Relaxed structures from a DFT study of gaseous GeF4(NCMe); name: (acetonitrile)tetrafluorogermanium

They can include metastable forms and fragments. An ion may have rearranged or come apart. Learned potentials proposed many of the starting structures.

The neutral form of GeF4(NCMe) (2 C, 4 F, 1 Ge, 3 H and 1 N atoms, singlet), relaxed in ωB97X-D3(BJ):
11
pbc="F F F"
Ge -1.99 0.471 1.084
F -1.299 -0.62 2.207
F -3.465 0.823 1.898
F -1.324 2.046 1.006
F -2.617 -0.191 -0.365
C 2.209 -0.521 -1.202
C 0.953 -0.227 -0.525
N -0.031 0.004 0.006
H 2.852 0.359 -1.17
H 2.007 -0.789 -2.24
H 2.705 -1.354 -0.701

The cation of GeF4(NCMe) (2 C, 4 F, 1 Ge, 3 H and 1 N atoms, charge +1, doublet), relaxed in ωB97X-D3(BJ):
11
pbc="F F F"
Ge -1.576 0.337 0.903
F -1.541 -0.833 2.105
F -3.746 0.982 2.245
F -1.345 1.924 1.405
F -2.724 0.099 -0.299
C 2.243 -0.514 -1.304
C 1.018 -0.235 -0.593
N 0.047 -0.015 -0.029
H 2.849 0.396 -1.332
H 1.994 -0.832 -2.32
H 2.78 -1.309 -0.781

The anion of GeF4(NCMe) (2 C, 4 F, 1 Ge, 3 H and 1 N atoms, charge -1, doublet), relaxed in ωB97X-D3(BJ):
11
pbc="F F F"
Ge -1.303 0.196 -2.029
F -0.37 1.565 -1.395
F -2.008 -0.447 -0.534
F -2.769 1.197 -2.481
F 0.141 -0.962 -1.984
C 0.749 -0.186 1.032
C 1.661 -0.404 2.152
N 2.379 -0.575 3.035
H -0.272 -0.45 1.309
H 1.031 -0.793 0.171
H 0.761 0.859 0.723

The neutral form of GeF3(NCMe) (2 C, 3 F, 1 Ge, 3 H and 1 N atoms, doublet), relaxed in ωB97X-D3(BJ):
10
pbc="F F F"
Ge -1.377 -1.574 -0.526
F -2.735 -2.624 -0.245
F -0.382 -1.8 0.881
F -2.031 0.02 -0.292
C 1.174 1.315 0.402
C 0.951 0.398 -0.707
N 0.732 -0.348 -1.554
H 1.371 0.733 1.304
H 2.022 1.966 0.189
H 0.275 1.915 0.549

The cation of GeF3(NCMe) (2 C, 3 F, 1 Ge, 3 H and 1 N atoms, charge +1, singlet), relaxed in ωB97X-D3(BJ):
10
pbc="F F F"
Ge -1.562 -1.618 -0.301
F -1.154 -2.324 -1.767
F -1.358 -2.619 1.029
F -3.017 -0.784 -0.318
C 1.523 1.578 0.293
C 0.53 0.55 0.098
N -0.258 -0.266 -0.058
H 2.189 1.272 1.106
H 2.09 1.7 -0.634
H 1.016 2.511 0.552

The anion of GeF3(NCMe) (2 C, 3 F, 1 Ge, 3 H and 1 N atoms, charge -1, singlet), relaxed in ωB97X-D3(BJ):
10
pbc="F F F"
Ge -2.229 -1.584 0.611
F -1.673 -0.229 1.699
F -0.557 -2.287 0.407
F -2.141 -0.577 -0.909
C 0.719 0.507 -0.188
C 1.873 1.332 -0.532
N 2.784 1.982 -0.803
H 0.997 -0.544 -0.109
H 0.29 0.811 0.767
H -0.062 0.588 -0.944
